Relaxed point defects in Cd3Se2S (Cc)

Each is one defect in a periodic cell, named by the atoms that it adds and removes. Nearby atoms may have rearranged, and its site needn't be the most stable one. Unless it was free, the lattice is the bulk crystal's, which may come from another functional.

As in place of one Se atom (AsCd24S8Se15, charge +1), relaxed in r2SCAN+rVV10:
48
Lattice="-6.1317 6.3831 6.943 -6.1317 -6.3831 6.943 8.6005 6.3831 6.9444" pbc="T T T"
Cd -1.041 2.398 3.227
Cd -1.355 -1.207 3.438
S -2.508 0.825 4.422
As 0.72 3.779 4.521
Cd -2.435 -3.035 7.033
Cd -2.404 1.038 6.966
Cd -2.183 5.322 7.027
Cd 4.976 5.305 7.01
Cd -6.004 -1.073 7.126
Cd -6.149 3.22 7.074
Cd 1.123 3.406 7.073
Se -3.618 3.237 7.779
S -3.612 -0.988 7.894
Se 0.055 1.128 7.89
Se 3.641 3.21 7.867
S 7.372 5.292 7.855
S 0.09 5.501 8.087
Cd -3.523 7.227 10.289
Cd -3.729 -0.892 10.437
Cd -3.655 3.266 10.409
Cd -7.13 1.015 10.539
Cd 0.021 1.113 10.521
Cd 3.634 3.115 10.488
Cd 3.735 7.378 10.48
Cd -0.05 9.531 10.487
Cd 0.024 5.504 10.604
Se -1.24 -1.052 11.328
S 2.474 0.998 11.29
Se -1.196 3.291 11.319
Se -4.996 5.377 11.301
Se -7.665 -1.459 11.408
S -4.762 1.241 11.367
Se -8.606 3.03 11.354
Se 2.497 5.286 11.435
S -1.308 7.532 11.406
Se 2.468 9.519 11.368
Cd 2.464 0.883 13.821
Cd -4.891 1.059 13.889
Cd -1.251 3.208 13.936
Cd -4.833 5.39 13.926
Cd -1.249 7.461 13.967
Se 1.284 3.089 14.641
Se -9.761 1.069 14.662
S -2.399 5.329 14.73
Se -2.417 1.056 14.815
Se -6.076 3.237 14.805
Se 1.24 7.422 14.847
Cd -2.933 5.293 17.133

As in place of one Se atom (AsCd24S8Se15, charge +3), relaxed in r2SCAN+rVV10:
48
Lattice="-6.1317 6.3831 6.943 -6.1317 -6.3831 6.943 8.6005 6.3831 6.9444" pbc="T T T"
Cd -1.199 -0.981 3.463
S -2.422 1.003 4.439
As 2.724 3.679 4.87
Cd -2.438 -3.122 7.026
Cd -6.142 -1.004 7.028
Cd -2.599 1.001 6.962
Cd -6.144 3.238 6.979
Cd 5.034 5.406 6.983
Cd -6.185 -5.478 7.054
Cd -2.504 5.388 7.105
Se 3.445 3.158 7.156
Cd 0.825 3.148 7.582
S -0.064 5.387 7.838
S -3.734 -1.085 7.873
Se -0.11 0.814 7.904
Se -3.678 3.189 7.88
S 7.346 5.247 7.879
Cd -3.761 -0.424 10.243
Cd -7.91 -3.234 10.364
Cd 0.016 5.167 10.375
Cd 0.258 9.228 10.373
Cd -7.307 1.116 10.472
Cd -0.003 1.057 10.501
Cd -3.762 3.415 10.484
Cd 3.801 7.332 10.491
Cd -3.352 7.657 10.536
Cd 3.621 2.962 11.053
Se -1.303 -1.49 11.233
Se -8.577 3.25 11.318
Se 2.472 5.234 11.317
Se -4.863 5.625 11.318
S -0.974 7.252 11.275
Se 2.641 9.552 11.313
Se -8.548 -0.987 11.407
S 2.349 0.866 11.405
S -4.953 1.345 11.377
Se -1.285 3.118 11.365
Cd -1.185 7.264 13.769
Cd -4.881 0.971 13.878
Cd -4.73 5.214 13.896
Cd -1.213 3.251 13.994
Se -6.079 3.143 14.739
Se -2.427 1.048 14.798
Se 1.298 3.157 14.811
S -2.395 5.333 14.81
Se 1.201 7.501 14.809
Se -9.852 1.166 14.873
Cd -2.4 5.371 17.331

As in place of one Se atom (AsCd24S8Se15, charge +2, atomic moments summing to 0.6 μB), relaxed in r2SCAN+rVV10:
48
Lattice="-6.1317 6.3831 6.943 -6.1317 -6.3831 6.943 8.6005 6.3831 6.9444" pbc="T T T"
Cd -1.242 -0.881 3.429
Cd -1.255 3.178 3.606
Se 1.288 3.167 4.295
S -2.45 1.101 4.37
Cd -2.939 -2.662 6.712
Cd -2.501 1.178 6.882
Cd 1.27 3.104 6.945
Cd -6.126 -0.926 7.021
Cd -6.154 3.308 6.981
Cd 4.978 5.311 7.011
Cd -2.242 5.32 7.132
Se -0.038 0.989 7.837
Se 3.74 3.131 7.79
S 7.411 5.399 7.835
S -3.765 -0.739 7.939
Se -3.681 3.29 7.886
S 0.153 5.128 7.891
Cd 3.667 3.18 10.397
Cd 0.052 5.278 10.412
Cd -3.661 -0.985 10.474
Cd 0.127 0.996 10.467
Cd -3.636 3.018 10.507
Cd 3.754 7.451 10.491
Cd -7.25 1.061 10.592
Cd -3.467 7.43 10.594
Cd -0.081 9.375 10.6
Se -8.548 3.287 11.193
Se -4.859 5.282 11.195
Se -1.171 -1.12 11.312
S 2.547 1.071 11.272
Se -1.152 3.127 11.331
Se 2.435 9.576 11.296
Se -8.586 -1.029 11.43
S -4.872 1.028 11.418
Se 2.509 5.315 11.356
S -1.134 7.253 11.48
Cd 2.008 1.103 13.677
Cd -4.609 5.63 13.74
Cd -4.878 0.821 13.943
Cd -1.213 3.243 13.947
Cd -1.166 7.312 14.023
Se -2.421 1.077 14.806
Se 1.29 3.269 14.849
As -8.834 1.441 14.907
Se -6.687 2.603 14.885
S -2.432 5.267 14.862
Se 1.27 7.555 14.906
Cd -2.448 5.335 17.416

As in place of one Se atom (AsCd48S16Se31, charge -1), relaxed in r2SCAN+rVV10:
96
Lattice="4.8973 0 -13.8867 -14.7323 0 -0.0013 -7.3661 12.7662 -0.0007" pbc="T T T"
Cd -9.732 0.984 -13.86
Cd -2.497 0.999 -13.87
Cd -6.216 3.19 -13.77
Cd 1.199 3.274 -13.8
Cd -9.737 5.281 -13.782
Cd -2.386 5.321 -13.79
Cd -9.843 9.641 -13.797
Cd -2.453 9.681 -13.789
Cd -6.078 11.699 -13.798
Cd -13.465 11.791 -13.765
As -7.356 1.077 -12.971
Se -0.004 1.077 -12.974
Se -11.054 3.148 -12.988
Se -3.66 3.189 -12.985
S 0.011 5.348 -12.964
S -7.34 5.363 -12.975
Se -11.035 7.439 -12.976
Se -3.667 7.476 -12.976
Se -14.688 9.532 -12.989
Se -7.345 9.54 -12.974
S -11.021 11.7 -12.969
S -3.698 11.728 -12.979
Cd -7.293 1.066 -10.437
Cd -11.038 3.111 -10.366
Cd -3.715 3.091 -10.358
Cd -7.388 5.36 -10.441
Cd -0.006 5.389 -10.427
Cd -14.762 9.521 -10.365
Cd -11.072 11.793 -10.433
Cd -3.663 11.775 -10.447
Cd 0.08 1.069 -10.336
Cd -10.976 7.45 -10.34
Cd -3.608 7.451 -10.339
Cd -7.381 9.494 -10.343
S -4.904 1.04 -9.469
S 2.481 1.04 -9.504
Se -8.569 3.217 -9.473
Se -1.209 3.223 -9.502
Se -12.263 5.302 -9.503
Se -4.9 5.305 -9.504
S -8.574 7.417 -9.505
S -1.207 7.428 -9.505
Se -12.257 9.606 -9.507
Se -4.884 9.61 -9.504
Se -15.946 11.692 -9.472
Se -8.583 11.689 -9.498
Cd -12.273 0.994 -6.962
Cd -15.961 7.374 -6.966
Cd -8.595 7.378 -6.965
Cd -4.922 0.992 -6.947
Cd -8.619 3.275 -6.863
Cd -1.236 3.267 -6.867
Cd -12.195 5.308 -6.868
Cd -4.834 5.312 -6.867
Cd -12.295 9.656 -6.874
Cd -4.92 9.66 -6.871
Cd -15.889 11.695 -6.857
Cd -8.51 11.702 -6.859
Se -9.805 1.075 -6.013
Se -2.444 1.076 -6.024
Se -13.473 3.159 -6.025
Se -6.118 3.164 -6.018
S -2.434 5.342 -6.023
S -9.802 5.359 -6.021
Se -13.487 7.454 -6.027
Se -6.121 7.461 -6.027
Se -17.159 9.527 -6.029
Se -9.794 9.545 -6.031
S -13.491 11.722 -6.009
S -6.114 11.729 -6.018
Cd -9.824 5.393 -3.479
Cd -2.447 5.38 -3.475
Cd -13.521 11.771 -3.466
Cd -6.121 11.794 -3.462
Cd -9.769 1.068 -3.365
Cd -2.373 1.069 -3.384
Cd -13.494 3.088 -3.375
Cd -6.165 3.113 -3.383
Cd -13.421 7.44 -3.384
Cd -6.053 7.46 -3.383
Cd -17.201 9.49 -3.394
Cd -9.824 9.504 -3.39
S 0.005 1.038 -2.554
Se -11.003 3.248 -2.554
Se -3.665 3.221 -2.556
S -11.022 7.433 -2.55
Se -14.703 9.591 -2.551
Se -7.33 9.613 -2.552
Se -18.382 11.665 -2.553
Se -11.042 11.693 -2.555
S -7.357 1.039 -2.538
Se -14.706 5.297 -2.548
Se -7.347 5.321 -2.548
S -3.655 7.411 -2.548
Cd -18.412 7.379 -0.001
Cd -11.04 7.378 -0.004

As in place of one Se atom (AsCd48S16Se31, atomic moments summing to 0.6 μB), relaxed in r2SCAN+rVV10:
96
Lattice="4.8973 0 -13.8867 -14.7323 0 -0.0013 -7.3661 12.7662 -0.0007" pbc="T T T"
Cd 1.2 3.268 -13.807
Cd -9.763 5.296 -13.792
Cd -2.379 5.329 -13.808
Cd -9.838 9.643 -13.811
Cd -2.485 9.674 -13.802
Cd -6.078 11.709 -13.805
Cd -6.214 3.302 -13.711
Cd -13.476 11.68 -13.69
As -7.369 1.088 -13.005
Se -0.006 1.079 -12.968
Se -11.038 3.137 -12.987
Se -3.669 3.174 -12.983
S 0.012 5.342 -12.962
S -7.37 5.415 -12.952
Se -11.039 7.454 -12.968
Se -3.67 7.467 -12.97
Se -14.726 9.483 -12.967
Se -7.346 9.553 -12.968
S -11.033 11.715 -12.967
S -3.686 11.745 -12.978
Cd -7.17 1.07 -10.363
Cd -11.063 3.109 -10.356
Cd -3.671 3.131 -10.356
Cd -7.374 5.392 -10.415
Cd 0.003 5.398 -10.42
Cd -11.028 11.76 -10.429
Cd -3.69 11.78 -10.44
Cd 0.083 1.07 -10.332
Cd -10.972 7.452 -10.331
Cd -3.605 7.452 -10.333
Cd -14.748 9.497 -10.339
Cd -7.372 9.49 -10.334
S -4.819 1.044 -9.47
S 2.478 1.042 -9.484
Se -8.549 3.188 -9.531
Se -1.184 3.23 -9.492
Se -12.251 5.304 -9.489
Se -4.895 5.307 -9.496
S -8.578 7.423 -9.481
S -1.21 7.428 -9.483
Se -12.252 9.609 -9.498
Se -4.872 9.611 -9.493
Se -15.926 11.727 -9.535
Se -8.56 11.687 -9.485
Cd -12.282 0.995 -6.943
Cd -4.903 0.996 -6.931
Cd -8.604 3.26 -6.883
Cd -1.233 3.275 -6.858
Cd -12.197 5.314 -6.852
Cd -4.827 5.315 -6.859
Cd -15.964 7.382 -6.943
Cd -8.598 7.374 -6.94
Cd -12.287 9.655 -6.862
Cd -4.923 9.657 -6.859
Cd -15.877 11.712 -6.884
Cd -8.505 11.697 -6.846
Se -9.807 1.074 -6.013
Se -2.431 1.077 -6.027
Se -13.47 3.163 -6.016
Se -6.113 3.162 -6.033
S -9.797 5.328 -6.018
S -2.433 5.346 -6.017
Se -13.486 7.459 -6.025
Se -6.119 7.458 -6.027
Se -9.792 9.545 -6.026
Se -17.155 9.564 -6.027
S -13.487 11.728 -6.028
S -6.109 11.725 -6.003
Cd -9.833 5.368 -3.467
Cd -2.453 5.388 -3.474
Cd -13.515 11.772 -3.482
Cd -6.132 11.781 -3.458
Cd -9.757 1.069 -3.367
Cd -2.4 1.07 -3.394
Cd -13.509 3.106 -3.379
Cd -6.158 3.113 -3.394
Cd -13.427 7.444 -3.386
Cd -6.059 7.459 -3.389
Cd -17.208 9.521 -3.381
Cd -9.831 9.499 -3.392
S -7.35 1.04 -2.551
S -0.008 1.043 -2.584
Se -3.665 3.228 -2.556
Se -7.35 5.315 -2.56
S -11.026 7.42 -2.56
S -3.658 7.429 -2.56
Se -14.706 9.601 -2.56
Se -7.337 9.609 -2.551
Se -11.043 11.688 -2.557
Se -11.028 3.213 -2.496
Se -14.714 5.304 -2.545
Se -18.405 11.706 -2.483
Cd -14.68 0.987 -0.044
Cd -7.379 0.997 -0.004
Cd -18.4 7.358 -0.019
Cd -11.034 7.405 -0.018
